Relaxed structures: Pnma BaCu2Se2(001) on P4mm BaTiO3(100)

2 cells of BaCu2Se2(001) on 5 of BaTiO3(100), with [010] along [001]; the film is strained by +4.5% and −3.3% in the plane and −0.3% along its normal. The learned potential PET-MAD placed the film on the substrate, for up to three pairs of terminations. DFT then relaxed up to 6 Å on each side of the interface, with the rest of the substrate held and the rest of the film rigid, and the same atoms of each slab alone.

The interface (45 Ba, 40 Cu, 75 O, 40 Se and 25 Ti atoms), relaxed in r2SCAN+rVV10:
225
Lattice="0 4.0379 0 -19.8808 0 0 0 0 60.48" pbc="T T F"
O -17.9 1.968 7.346
O -13.924 1.968 7.346
O -9.947 1.968 7.346
O -5.971 1.968 7.346
O -1.995 1.968 7.346
Ba -19.871 0.02 7.391
Ba -15.895 0.02 7.391
Ba -11.919 0.02 7.391
Ba -7.943 0.02 7.391
Ba -3.966 0.02 7.391
Ti -17.877 2.074 9.239
Ti -13.901 2.074 9.239
Ti -9.925 2.074 9.239
Ti -5.949 2.074 9.239
Ti -1.972 2.074 9.239
O -17.895 3.969 9.248
O -13.919 3.969 9.248
O -9.943 3.969 9.248
O -5.966 3.969 9.248
O -1.99 3.969 9.248
O -15.913 1.98 9.256
O -11.937 1.98 9.256
O -7.961 1.98 9.256
O -3.985 1.98 9.256
O -0.009 1.98 9.256
Ba -19.877 0.014 11.296
Ba -15.901 0.014 11.296
Ba -11.925 0.014 11.296
Ba -7.949 0.014 11.296
Ba -3.973 0.014 11.296
O -17.895 1.972 11.286
O -13.919 1.972 11.286
O -9.943 1.972 11.286
O -5.966 1.972 11.286
O -1.99 1.972 11.286
O -15.905 1.974 13.256
O -11.928 1.974 13.256
O -7.952 1.974 13.256
O -3.976 1.974 13.256
O 0 1.974 13.256
Ti -17.893 2.087 13.256
Ti -13.917 2.087 13.256
Ti -9.94 2.087 13.256
Ti -5.964 2.087 13.256
Ti -1.988 2.087 13.256
O -17.893 3.953 13.256
O -13.917 3.953 13.256
O -9.94 3.953 13.256
O -5.964 3.953 13.256
O -1.988 3.953 13.256
Ba -15.905 0.013 15.244
Ba -11.928 0.013 15.244
Ba -7.952 0.013 15.244
Ba -3.976 0.013 15.244
Ba 0 0.013 15.244
O -17.893 1.974 15.244
O -13.917 1.974 15.244
O -9.94 1.974 15.244
O -5.964 1.974 15.244
O -1.988 1.974 15.244
O -15.905 1.974 17.232
O -11.928 1.974 17.232
O -7.952 1.974 17.232
O -3.976 1.974 17.232
O 0 1.974 17.232
Ti -17.893 2.087 17.232
Ti -13.917 2.087 17.232
Ti -9.94 2.087 17.232
Ti -5.964 2.087 17.232
Ti -1.988 2.087 17.232
O -17.893 3.953 17.232
O -13.917 3.953 17.232
O -9.94 3.953 17.232
O -5.964 3.953 17.232
O -1.988 3.953 17.232
Ba -15.905 0.013 19.221
Ba -11.928 0.013 19.221
Ba -7.952 0.013 19.221
Ba -3.976 0.013 19.221
Ba 0 0.013 19.221
O -17.893 1.974 19.221
O -13.917 1.974 19.221
O -9.94 1.974 19.221
O -5.964 1.974 19.221
O -1.988 1.974 19.221
Ti -17.915 2.091 21.128
Ti -2.023 2.096 21.146
O -19.866 1.973 21.174
O -15.889 1.973 21.198
O -11.886 1.96 21.212
O -3.962 1.96 21.245
Ti -13.923 2.081 21.187
Ti -9.966 2.093 21.157
O -13.892 3.943 21.196
O -1.987 3.943 21.205
O -17.886 3.958 21.174
O -7.963 1.955 21.282
Ti -5.985 2.085 21.262
O -9.934 3.94 21.252
O -5.969 3.928 21.259
Ba -15.91 4.029 23.136
Ba -19.836 0.007 23.159
O -13.84 1.949 23.17
O -17.94 1.996 23.159
O -1.935 1.958 23.17
Ba -11.98 0.002 23.265
Ba -7.983 0.007 23.304
O -5.931 1.936 23.275
Ba -3.994 4.036 23.322
O -10.021 1.985 23.36
O -15.931 1.94 24.845
Ti -17.904 2.102 25.012
Ti -1.789 2.062 24.989
Ti -14.155 2.064 25.109
O -13.929 3.902 25.121
O -19.746 1.886 25.17
Ti -10.062 2.096 25.194
O -5.91 3.89 25.208
O -1.779 3.904 25.165
O -7.982 1.96 25.28
Ti -6.176 2.092 25.287
O -17.816 3.884 25.3
O -10.005 3.903 25.419
O -11.927 1.917 25.519
O -3.563 1.897 25.49
Ba -3.407 3.95 27.307
Ba -12.451 3.975 27.41
Se -15.08 1.922 27.613
Se -5.787 1.904 27.797
Ba -17.482 3.955 28.658
Se -0.399 1.94 28.873
Ba -7.874 3.94 28.935
Se -10.415 1.935 29.061
Cu -14.603 1.931 29.934
Cu -4.821 1.947 30.068
Cu -0.939 3.958 30.144
Cu -10.963 3.952 30.471
Se -3.532 3.962 30.496
Se -13.438 3.95 30.567
Cu -19.474 1.938 31.204
Se -16.851 1.938 31.173
Se -6.96 1.925 31.3
Cu -9.522 1.932 31.36
Cu -15.634 3.957 31.82
Cu -5.684 3.945 31.862
Se -9.947 3.953 32.737
Se -0.018 3.959 32.667
Ba -12.69 1.932 32.845
Ba -2.697 1.94 32.798
Ba -17.676 1.928 34.265
Ba -7.736 1.928 34.265
Se -14.942 3.951 34.38
Se -5.002 3.951 34.38
Cu -10.681 3.97 35.05
Cu -0.741 3.97 35.05
Cu -14.336 1.948 35.752
Cu -4.396 1.948 35.752
Se -11.776 1.955 35.829
Se -1.835 1.955 35.829
Se -18.498 3.949 36.59
Se -8.558 3.949 36.59
Cu -15.936 3.954 36.666
Cu -5.996 3.954 36.666
Cu -19.591 1.935 37.37
Cu -9.65 1.935 37.37
Se -15.33 1.95 38.037
Se -5.389 1.95 38.037
Ba -12.593 3.976 38.156
Ba -2.653 3.976 38.156
Ba -17.563 3.972 39.626
Ba -7.623 3.972 39.626
Se -10.356 1.948 39.744
Se -0.415 1.948 39.744
Cu -14.623 1.937 40.411
Cu -4.682 1.937 40.411
Cu -10.967 3.951 41.115
Cu -1.026 3.951 41.115
Se -13.528 3.951 41.19
Se -3.588 3.951 41.19
Cu -19.305 1.95 42.029
Se -16.745 1.952 41.953
Cu -9.365 1.95 42.029
Se -6.804 1.952 41.953
Cu -15.649 3.964 42.733
Cu -5.708 3.964 42.733
Se -9.974 3.954 43.401
Se -0.034 3.954 43.401
Ba -12.706 1.926 43.517
Ba -2.766 1.926 43.517
Ba -17.676 1.928 44.989
Ba -7.736 1.928 44.989
Se -14.942 3.951 45.103
Se -5.002 3.951 45.103
Cu -10.681 3.97 45.774
Cu -0.741 3.97 45.774
Cu -14.336 1.948 46.476
Cu -4.396 1.948 46.476
Se -11.776 1.955 46.552
Se -1.835 1.955 46.552
Se -18.498 3.949 47.313
Se -8.558 3.949 47.313
Cu -15.936 3.954 47.389
Cu -5.996 3.954 47.389
Cu -19.591 1.935 48.094
Cu -9.65 1.935 48.094
Se -15.318 1.935 48.73
Se -5.377 1.935 48.73
Ba -12.738 3.962 48.88
Ba -2.798 3.962 48.88
Ba -17.389 3.951 50.271
Ba -7.449 3.951 50.271
Se -10.358 1.936 50.44
Se -0.417 1.936 50.44
Cu -10.937 3.955 51.558
Cu -0.996 3.955 51.558
Cu -14.442 1.929 52.036
Cu -4.501 1.929 52.036
Se -13.277 3.948 52.168
Se -3.337 3.948 52.168
Cu -18.945 1.928 52.274
Cu -9.004 1.928 52.274
Cu -15.601 3.948 52.902
Cu -5.661 3.948 52.902
Se -16.851 1.929 53.164
Se -6.911 1.929 53.164

The strained slab of Pnma BaCu2Se2(001) alone (20 Ba, 40 Cu and 40 Se atoms), relaxed in r2SCAN+rVV10:
100
Lattice="0 4.0379 0 -19.8808 0 0 0 0 40.32" pbc="T T F"
Se -15.288 1.937 7.316
Se -5.349 1.937 7.318
Ba -12.889 3.956 7.512
Ba -2.95 3.956 7.512
Ba -17.485 3.955 8.674
Ba -7.546 3.955 8.676
Se -10.368 1.937 8.773
Se -0.427 1.938 8.772
Cu -14.716 1.938 9.668
Cu -4.777 1.938 9.671
Cu -10.884 3.955 10.204
Cu -0.94 3.956 10.202
Se -13.512 3.956 10.443
Se -3.571 3.957 10.444
Cu -19.412 1.937 11.104
Se -16.836 1.935 11.082
Cu -9.475 1.937 11.105
Se -6.896 1.935 11.083
Cu -15.676 3.954 11.829
Cu -5.734 3.953 11.826
Se -9.962 3.958 12.532
Se -0.021 3.958 12.532
Ba -12.664 1.938 12.69
Ba -2.722 1.938 12.69
Ba -17.689 1.931 14.118
Ba -7.748 1.931 14.118
Se -14.955 3.954 14.233
Se -5.014 3.954 14.233
Cu -10.694 3.973 14.904
Cu -0.753 3.973 14.904
Cu -14.348 1.95 15.606
Cu -4.408 1.95 15.606
Se -11.788 1.958 15.682
Se -1.848 1.958 15.682
Se -18.51 3.951 16.443
Se -8.57 3.951 16.443
Cu -15.949 3.957 16.519
Cu -6.008 3.957 16.519
Cu -19.603 1.938 17.224
Cu -9.663 1.938 17.224
Se -15.342 1.953 17.89
Se -5.402 1.953 17.89
Ba -12.605 3.978 18.01
Ba -2.665 3.978 18.01
Ba -17.576 3.975 19.479
Ba -7.635 3.975 19.479
Se -10.368 1.95 19.598
Se -0.428 1.95 19.598
Cu -14.635 1.939 20.265
Cu -4.695 1.939 20.265
Se -13.54 3.954 21.043
Cu -10.979 3.954 20.968
Se -3.6 3.954 21.043
Cu -1.039 3.954 20.968
Se -16.757 1.955 21.806
Se -6.817 1.955 21.806
Cu -19.317 1.953 21.882
Cu -9.377 1.953 21.882
Cu -15.661 3.967 22.586
Cu -5.721 3.967 22.586
Se -9.987 3.957 23.254
Se -0.046 3.957 23.254
Ba -12.718 1.929 23.37
Ba -2.778 1.929 23.37
Ba -17.689 1.931 24.842
Ba -7.748 1.931 24.842
Se -14.955 3.954 24.956
Se -5.014 3.954 24.956
Cu -10.694 3.973 25.627
Cu -0.753 3.973 25.627
Cu -14.348 1.95 26.329
Cu -4.408 1.95 26.329
Se -11.788 1.958 26.406
Se -1.848 1.958 26.406
Se -18.51 3.951 27.166
Cu -15.949 3.957 27.243
Se -8.57 3.951 27.166
Cu -6.008 3.957 27.243
Cu -19.603 1.938 27.947
Cu -9.663 1.938 27.947
Se -15.33 1.938 28.583
Se -5.389 1.938 28.583
Ba -12.75 3.965 28.733
Ba -2.81 3.965 28.733
Ba -17.401 3.954 30.124
Ba -7.461 3.954 30.124
Se -10.37 1.939 30.294
Se -0.429 1.939 30.294
Cu -10.949 3.958 31.412
Cu -1.009 3.958 31.412
Cu -14.454 1.932 31.889
Cu -4.514 1.932 31.889
Se -13.29 3.951 32.021
Se -3.349 3.951 32.021
Cu -18.957 1.931 32.127
Cu -9.017 1.931 32.127
Cu -15.613 3.951 32.755
Cu -5.673 3.951 32.755
Se -16.863 1.932 33.017
Se -6.923 1.932 33.017

The interface (45 Ba, 40 Cu, 75 O, 40 Se and 25 Ti atoms), relaxed in r2SCAN+rVV10:
225
Lattice="0 4.0379 0 -19.8808 0 0 0 0 60.48" pbc="T T F"
O -17.9 1.968 7.53
O -13.924 1.968 7.53
O -9.947 1.968 7.53
O -5.971 1.968 7.53
O -1.995 1.968 7.53
Ba -19.871 0.02 7.575
Ba -15.895 0.02 7.575
Ba -11.919 0.02 7.575
Ba -7.943 0.02 7.575
Ba -3.966 0.02 7.575
O -15.913 1.98 9.44
O -11.937 1.98 9.44
O -7.961 1.98 9.44
O -3.985 1.98 9.44
O -0.009 1.98 9.44
Ti -17.877 2.074 9.423
Ti -13.901 2.074 9.423
Ti -9.925 2.074 9.423
Ti -5.949 2.074 9.423
Ti -1.972 2.074 9.423
O -17.895 3.969 9.433
O -13.919 3.969 9.433
O -9.943 3.969 9.433
O -5.966 3.969 9.433
O -1.99 3.969 9.433
Ba -19.877 0.014 11.48
Ba -15.901 0.014 11.48
Ba -11.925 0.014 11.48
Ba -7.949 0.014 11.48
Ba -3.973 0.014 11.48
O -17.895 1.972 11.47
O -13.919 1.972 11.47
O -9.943 1.972 11.47
O -5.966 1.972 11.47
O -1.99 1.972 11.47
O -15.905 1.974 13.44
O -11.928 1.974 13.44
O -7.952 1.974 13.44
O -3.976 1.974 13.44
O 0 1.974 13.44
Ti -17.893 2.087 13.44
Ti -13.917 2.087 13.44
Ti -9.94 2.087 13.44
Ti -5.964 2.087 13.44
Ti -1.988 2.087 13.44
O -17.893 3.953 13.44
O -13.917 3.953 13.44
O -9.94 3.953 13.44
O -5.964 3.953 13.44
O -1.988 3.953 13.44
Ba -15.905 0.013 15.428
Ba -11.928 0.013 15.428
Ba -7.952 0.013 15.428
Ba -3.976 0.013 15.428
Ba 0 0.013 15.428
O -17.893 1.974 15.428
O -13.917 1.974 15.428
O -9.94 1.974 15.428
O -5.964 1.974 15.428
O -1.988 1.974 15.428
O -15.905 1.974 17.416
O -11.928 1.974 17.416
O -7.952 1.974 17.416
O -3.976 1.974 17.416
O 0 1.974 17.416
Ti -17.893 2.087 17.416
Ti -13.917 2.087 17.416
Ti -9.94 2.087 17.416
Ti -5.964 2.087 17.416
Ti -1.988 2.087 17.416
O -17.893 3.953 17.416
O -13.917 3.953 17.416
O -9.94 3.953 17.416
O -5.964 3.953 17.416
O -1.988 3.953 17.416
Ba -15.905 0.013 19.405
Ba -11.928 0.013 19.405
Ba -7.952 0.013 19.405
Ba -3.976 0.013 19.405
Ba 0 0.013 19.405
O -17.893 1.974 19.405
O -13.917 1.974 19.405
O -9.94 1.974 19.405
O -5.964 1.974 19.405
O -1.988 1.974 19.405
O -19.864 1.968 21.393
O -15.857 1.964 21.401
O -11.912 1.958 21.398
O -7.92 1.972 21.407
O -3.954 1.966 21.36
Ti -17.941 2.093 21.377
Ti -13.946 2.098 21.364
Ti -10.002 2.096 21.386
Ti -5.99 2.106 21.35
Ti -2.045 2.102 21.357
O -17.881 3.939 21.378
O -13.895 3.936 21.404
O -9.947 3.935 21.39
O -5.947 3.944 21.379
O -1.987 3.942 21.387
Ba -15.91 0.004 23.403
Ba -7.963 0.022 23.364
O -9.995 1.948 23.395
O -17.883 1.963 23.359
O -13.875 1.959 23.437
O -5.88 1.971 23.366
O -2.09 1.977 23.383
Ba -0.002 4.037 23.397
Ba -11.933 0.011 23.499
Ba -3.967 0.017 23.466
O -7.928 1.964 25.231
O -0.079 1.954 25.155
Ti -5.987 2.138 25.222
Ti -1.889 2.098 25.248
O -6.019 3.92 25.248
O -15.962 1.937 25.34
Ti -17.844 2.049 25.289
Ti -13.979 2.122 25.306
Ti -9.826 2.121 25.321
O -17.886 3.926 25.301
O -13.961 3.889 25.328
O -9.917 3.889 25.318
O -2 3.899 25.389
O -11.998 1.915 25.635
O -4.048 1.909 25.58
Cu -17.701 3.948 27.301
Cu -11.966 1.828 27.525
Cu -4.113 1.918 27.494
Cu -8.009 3.807 27.585
Se -18.899 1.912 27.85
Se -9.329 1.775 27.885
Se -15.425 3.928 28.326
Se -5.761 3.687 28.414
Cu -16.598 1.912 28.456
Cu -13.126 3.83 28.694
Cu -3.369 3.939 28.807
Cu -7.035 1.707 29.002
Se -2.651 1.892 29.842
Se -12.596 1.817 29.895
Ba -19.837 3.91 30.075
Ba -9.999 3.815 30.178
Ba -15.087 3.837 31.481
Se -7.727 1.799 31.619
Ba -5.09 3.82 31.555
Se -17.701 1.837 31.712
Cu -12.039 1.823 32.324
Cu -2.099 1.823 32.324
Cu -18.324 3.846 33.028
Cu -8.383 3.846 33.028
Se -10.944 3.846 33.103
Se -1.004 3.846 33.103
Cu -16.721 1.809 33.942
Se -14.161 1.807 33.866
Cu -6.781 1.809 33.942
Se -4.221 1.807 33.866
Cu -13.065 3.833 34.646
Cu -3.125 3.833 34.646
Se -17.331 3.843 35.314
Se -7.391 3.843 35.314
Ba -10.122 1.833 35.429
Ba -0.182 1.833 35.429
Ba -15.093 1.832 36.902
Ba -5.152 1.832 36.902
Se -12.359 3.846 37.016
Se -2.418 3.846 37.016
Cu -18.038 3.827 37.687
Cu -8.098 3.827 37.687
Cu -11.752 1.812 38.389
Cu -1.812 1.812 38.389
Se -19.133 1.804 38.465
Se -9.192 1.804 38.465
Se -15.914 3.849 39.226
Se -5.974 3.849 39.226
Cu -13.353 3.843 39.302
Cu -3.412 3.843 39.302
Cu -17.007 1.824 40.007
Cu -7.067 1.824 40.007
Se -12.746 1.81 40.674
Se -2.806 1.81 40.674
Ba -10.009 3.822 40.793
Ba -0.069 3.822 40.793
Ba -14.98 3.825 42.262
Ba -5.039 3.825 42.262
Se -17.713 1.812 42.381
Se -7.772 1.812 42.381
Cu -12.039 1.823 43.048
Cu -2.099 1.823 43.048
Cu -18.324 3.846 43.751
Se -10.944 3.846 43.826
Cu -8.383 3.846 43.751
Se -1.004 3.846 43.826
Se -14.161 1.807 44.59
Se -4.221 1.807 44.59
Cu -16.721 1.809 44.665
Cu -6.781 1.809 44.665
Cu -13.065 3.833 45.37
Cu -3.125 3.833 45.37
Se -17.331 3.843 46.037
Se -7.391 3.843 46.037
Ba -10.122 1.833 46.153
Ba -0.182 1.833 46.153
Ba -15.093 1.832 47.625
Ba -5.152 1.832 47.625
Se -12.359 3.846 47.74
Se -2.418 3.846 47.74
Cu -18.093 3.842 48.394
Cu -8.152 3.842 48.394
Cu -11.832 1.829 49.126
Cu -1.892 1.829 49.126
Se -19.197 1.825 49.21
Se -9.257 1.825 49.21
Se -15.921 3.849 49.856
Se -5.98 3.849 49.856
Cu -13.324 3.846 50.074
Cu -3.383 3.846 50.074
Cu -17.105 1.83 50.644
Cu -7.165 1.83 50.644
Se -12.732 1.827 51.47
Se -2.792 1.827 51.47
Ba -19.868 3.846 51.614
Ba -9.928 3.846 51.614
Ba -15.27 3.848 52.774
Ba -5.329 3.848 52.774
Se -17.675 1.831 52.99
Se -7.735 1.831 52.99

The strained slab of Pnma BaCu2Se2(001) alone (20 Ba, 40 Cu and 40 Se atoms), relaxed in r2SCAN+rVV10:
100
Lattice="0 4.0379 0 -19.8808 0 0 0 0 40.32" pbc="T T F"
Se -9.332 1.831 7.404
Cu -17.824 3.847 7.378
Se -19.011 1.828 7.509
Cu -8.147 3.851 7.612
Cu -16.606 1.829 8.025
Cu -11.581 1.828 8.011
Se -15.395 3.848 7.985
Se -5.836 3.838 7.992
Cu -13.147 3.847 8.637
Cu -4.853 1.819 8.667
Cu -3.418 3.841 8.898
Cu -7.364 1.832 9.056
Se -2.687 1.823 9.882
Ba -19.826 3.846 9.907
Se -12.82 1.828 9.98
Ba -10.095 3.848 10.09
Ba -15.212 3.841 11.334
Se -7.833 1.828 11.523
Ba -5.188 3.837 11.512
Se -17.792 1.829 11.637
Cu -12.119 1.827 12.257
Cu -2.179 1.827 12.257
Cu -18.404 3.85 12.96
Se -11.024 3.85 13.035
Cu -8.463 3.85 12.96
Se -1.084 3.85 13.035
Se -14.241 1.812 13.798
Se -4.301 1.812 13.798
Cu -16.801 1.813 13.874
Cu -6.861 1.813 13.874
Cu -13.145 3.837 14.578
Cu -3.205 3.837 14.578
Se -17.411 3.847 15.246
Se -7.471 3.847 15.246
Ba -10.202 1.837 15.362
Ba -0.262 1.837 15.362
Ba -15.173 1.836 16.834
Ba -5.232 1.836 16.834
Se -12.439 3.85 16.948
Se -2.498 3.85 16.948
Cu -18.118 3.832 17.619
Cu -8.178 3.832 17.619
Cu -11.832 1.816 18.321
Cu -1.892 1.816 18.321
Se -19.213 1.808 18.398
Se -9.272 1.808 18.398
Cu -13.433 3.847 19.235
Cu -3.492 3.847 19.235
Se -15.994 3.853 19.158
Se -6.054 3.853 19.158
Cu -17.087 1.829 19.939
Cu -7.147 1.829 19.939
Se -12.826 1.814 20.606
Se -2.886 1.814 20.606
Ba -10.089 3.826 20.725
Ba -0.149 3.826 20.725
Ba -15.06 3.83 22.195
Ba -5.119 3.83 22.195
Se -17.793 1.816 22.313
Se -7.852 1.816 22.313
Cu -12.119 1.827 22.98
Cu -2.179 1.827 22.98
Cu -18.404 3.85 23.684
Cu -8.463 3.85 23.684
Se -11.024 3.85 23.759
Se -1.084 3.85 23.759
Se -14.241 1.812 24.522
Se -4.301 1.812 24.522
Cu -16.801 1.813 24.598
Cu -6.861 1.813 24.598
Cu -13.145 3.837 25.302
Cu -3.205 3.837 25.302
Se -17.411 3.847 25.969
Se -7.471 3.847 25.969
Ba -10.202 1.837 26.085
Ba -0.262 1.837 26.085
Ba -15.173 1.836 27.558
Ba -5.232 1.836 27.558
Se -12.439 3.85 27.672
Se -2.498 3.85 27.672
Cu -18.172 3.847 28.326
Cu -8.232 3.847 28.326
Se -19.277 1.83 29.142
Cu -11.912 1.833 29.058
Se -9.337 1.83 29.142
Cu -1.972 1.833 29.058
Se -16.001 3.853 29.788
Se -6.06 3.853 29.788
Cu -13.404 3.85 30.006
Cu -3.463 3.85 30.006
Cu -17.185 1.835 30.576
Cu -7.245 1.835 30.576
Se -12.812 1.832 31.402
Se -2.872 1.832 31.402
Ba -10.008 3.85 31.546
Ba -0.068 3.85 31.546
Ba -15.35 3.852 32.706
Ba -5.409 3.852 32.706
Se -17.755 1.835 32.922
Se -7.815 1.835 32.922

The interface (45 Ba, 40 Cu, 75 O, 40 Se and 25 Ti atoms), relaxed in r2SCAN+rVV10:
225
Lattice="0 4.0379 0 -19.8808 0 0 0 0 60.48" pbc="T T F"
O -19.785 1.929 7.241
O -15.808 1.929 7.241
O -11.832 1.929 7.241
O -7.856 1.929 7.241
O -3.88 1.929 7.241
O -17.846 3.887 7.263
O -13.87 3.887 7.263
O -9.893 3.887 7.263
O -5.917 3.887 7.263
O -1.941 3.887 7.263
Ti -17.969 2.096 7.373
Ti -13.993 2.096 7.373
Ti -10.016 2.096 7.373
Ti -6.04 2.096 7.373
Ti -2.064 2.096 7.373
Ba -15.923 0.009 9.174
Ba -11.947 0.009 9.174
Ba -7.971 0.009 9.174
Ba -3.995 0.009 9.174
Ba -0.019 0.009 9.174
O -17.87 1.966 9.253
O -13.894 1.966 9.253
O -9.918 1.966 9.253
O -5.942 1.966 9.253
O -1.966 1.966 9.253
O -19.833 1.962 11.241
O -15.857 1.962 11.241
O -11.88 1.962 11.241
O -7.904 1.962 11.241
O -3.928 1.962 11.241
O -17.873 3.935 11.243
O -13.897 3.935 11.243
O -9.921 3.935 11.243
O -5.945 3.935 11.243
O -1.969 3.935 11.243
Ti -17.962 2.101 11.258
Ti -13.986 2.101 11.258
Ti -10.009 2.101 11.258
Ti -6.033 2.101 11.258
Ti -2.057 2.101 11.258
Ba -15.905 0.013 13.227
Ba -11.928 0.013 13.227
Ba -7.952 0.013 13.227
Ba -3.976 0.013 13.227
Ba 0 0.013 13.227
O -17.893 1.974 13.227
O -13.917 1.974 13.227
O -9.94 1.974 13.227
O -5.964 1.974 13.227
O -1.988 1.974 13.227
O -15.905 1.974 15.215
O -11.928 1.974 15.215
O -7.952 1.974 15.215
O -3.976 1.974 15.215
O 0 1.974 15.215
Ti -17.893 2.087 15.215
Ti -13.917 2.087 15.215
Ti -9.94 2.087 15.215
Ti -5.964 2.087 15.215
Ti -1.988 2.087 15.215
O -17.893 3.953 15.215
O -13.917 3.953 15.215
O -9.94 3.953 15.215
O -5.964 3.953 15.215
O -1.988 3.953 15.215
Ba -15.905 0.013 17.203
Ba -11.928 0.013 17.203
Ba -7.952 0.013 17.203
Ba -3.976 0.013 17.203
Ba 0 0.013 17.203
O -17.893 1.974 17.203
O -13.917 1.974 17.203
O -9.94 1.974 17.203
O -5.964 1.974 17.203
O -1.988 1.974 17.203
O -15.905 1.974 19.191
O -11.928 1.974 19.191
O -7.952 1.974 19.191
O -3.976 1.974 19.191
O 0 1.974 19.191
Ti -17.893 2.087 19.191
Ti -13.917 2.087 19.191
Ti -9.94 2.087 19.191
Ti -5.964 2.087 19.191
Ti -1.988 2.087 19.191
O -17.893 3.953 19.191
O -13.917 3.953 19.191
O -9.94 3.953 19.191
O -5.964 3.953 19.191
O -1.988 3.953 19.191
O -17.892 1.971 21.139
O -9.956 1.969 21.137
Ba -19.867 0.011 21.168
Ba -15.932 0.01 21.164
Ba -11.905 0.011 21.159
Ba -7.947 0.01 21.152
Ba -3.998 0.012 21.169
O -13.922 1.98 21.203
O -5.954 1.973 21.154
O -1.985 1.978 21.203
O -15.89 1.972 23.182
O -11.969 1.979 23.189
O -7.953 1.972 23.162
O -3.958 1.98 23.206
O -0.007 1.971 23.192
Ti -17.907 2.064 23.22
Ti -13.923 2.082 23.152
Ti -9.901 2.072 23.194
Ti -6.006 2.077 23.225
Ti -1.977 2.087 23.178
O -17.898 3.968 23.173
O -13.931 3.96 23.217
O -9.919 3.969 23.152
O -5.992 3.965 23.186
O -1.976 3.958 23.218
Ba -11.865 0.003 25.031
Ba -4.027 0.009 25.032
O -9.938 1.97 25.031
Ba -15.943 0.002 25.09
O -17.872 1.97 25.058
O -5.998 1.97 25.093
Ba -19.831 0.009 25.174
Ba -7.993 0.028 25.213
O -13.962 1.976 25.221
O -1.941 1.972 25.181
Cu -13.838 2.016 27.113
Cu -2.155 2.016 27.07
Se -12.814 4.024 28.129
Se -2.847 4.027 28.133
Cu -15.123 4.013 28.443
Se -19.17 2.006 28.516
Se -9.254 2.002 28.552
Cu -10.354 4.02 28.638
Cu -5.123 4.022 28.579
Cu -0.41 4.025 28.722
Cu -16.802 2.007 29.041
Cu -6.96 2.005 29.184
Se -16.318 4.028 30.428
Se -6.402 4.024 30.457
Ba -13.405 2.004 30.577
Ba -3.422 2.005 30.576
Ba -18.637 2.012 31.857
Ba -8.748 2.012 31.902
Se -11.309 4.022 32.142
Se -1.341 4.023 32.131
Cu -15.573 4.025 32.761
Cu -5.632 4.025 32.761
Se -14.478 2.001 33.54
Cu -11.917 2.001 33.465
Se -4.537 2.001 33.54
Cu -1.976 2.001 33.465
Se -17.694 0.002 34.303
Se -7.754 0.002 34.303
Cu -10.315 0.001 34.379
Cu -0.374 0.001 34.379
Cu -16.599 2.014 35.083
Cu -6.658 2.014 35.083
Se -10.924 2.005 35.751
Se -0.984 2.005 35.751
Ba -13.656 4.014 35.867
Ba -3.716 4.014 35.867
Ba -18.626 4.016 37.339
Ba -8.686 4.016 37.339
Se -15.892 2.001 37.453
Se -5.952 2.001 37.453
Cu -11.631 2.02 38.124
Cu -1.691 2.02 38.124
Cu -15.286 4.036 38.826
Cu -5.346 4.036 38.826
Se -12.726 0.006 38.902
Se -2.785 0.006 38.902
Se -19.448 1.999 39.663
Cu -16.886 2.004 39.739
Se -9.508 1.999 39.663
Cu -6.946 2.004 39.739
Cu -10.6 4.023 40.444
Cu -0.66 4.023 40.444
Se -16.28 0 41.111
Se -6.339 0 41.111
Ba -13.543 2.026 41.23
Ba -3.603 2.026 41.23
Ba -18.513 2.022 42.699
Ba -8.573 2.022 42.699
Se -11.306 4.036 42.818
Se -1.365 4.036 42.818
Cu -15.573 4.025 43.485
Cu -5.632 4.025 43.485
Cu -11.917 2.001 44.188
Cu -1.976 2.001 44.188
Se -14.478 2.001 44.263
Se -4.537 2.001 44.263
Se -17.694 0.002 45.027
Se -7.754 0.002 45.027
Cu -10.315 0.001 45.102
Cu -0.374 0.001 45.102
Cu -16.599 2.014 45.807
Cu -6.658 2.014 45.807
Se -10.924 2.005 46.474
Se -0.984 2.005 46.474
Ba -13.656 4.014 46.59
Ba -3.716 4.014 46.59
Ba -18.626 4.016 48.062
Ba -8.686 4.016 48.062
Se -15.892 2.001 48.177
Se -5.952 2.001 48.177
Cu -11.686 2.005 48.831
Cu -1.745 2.005 48.831
Cu -15.366 4.018 49.563
Se -12.79 4.022 49.647
Cu -5.425 4.018 49.563
Se -2.85 4.022 49.647
Se -19.454 1.999 50.293
Se -9.514 1.999 50.293
Cu -16.857 2.001 50.511
Cu -6.917 2.001 50.511
Cu -10.698 4.017 51.081
Cu -0.758 4.017 51.081
Se -16.265 4.02 51.907
Se -6.325 4.02 51.907
Ba -13.461 2.002 52.051
Ba -3.521 2.002 52.051
Ba -18.803 2 53.211
Ba -8.863 2 53.211
Se -11.268 4.016 53.427
Se -1.328 4.016 53.427
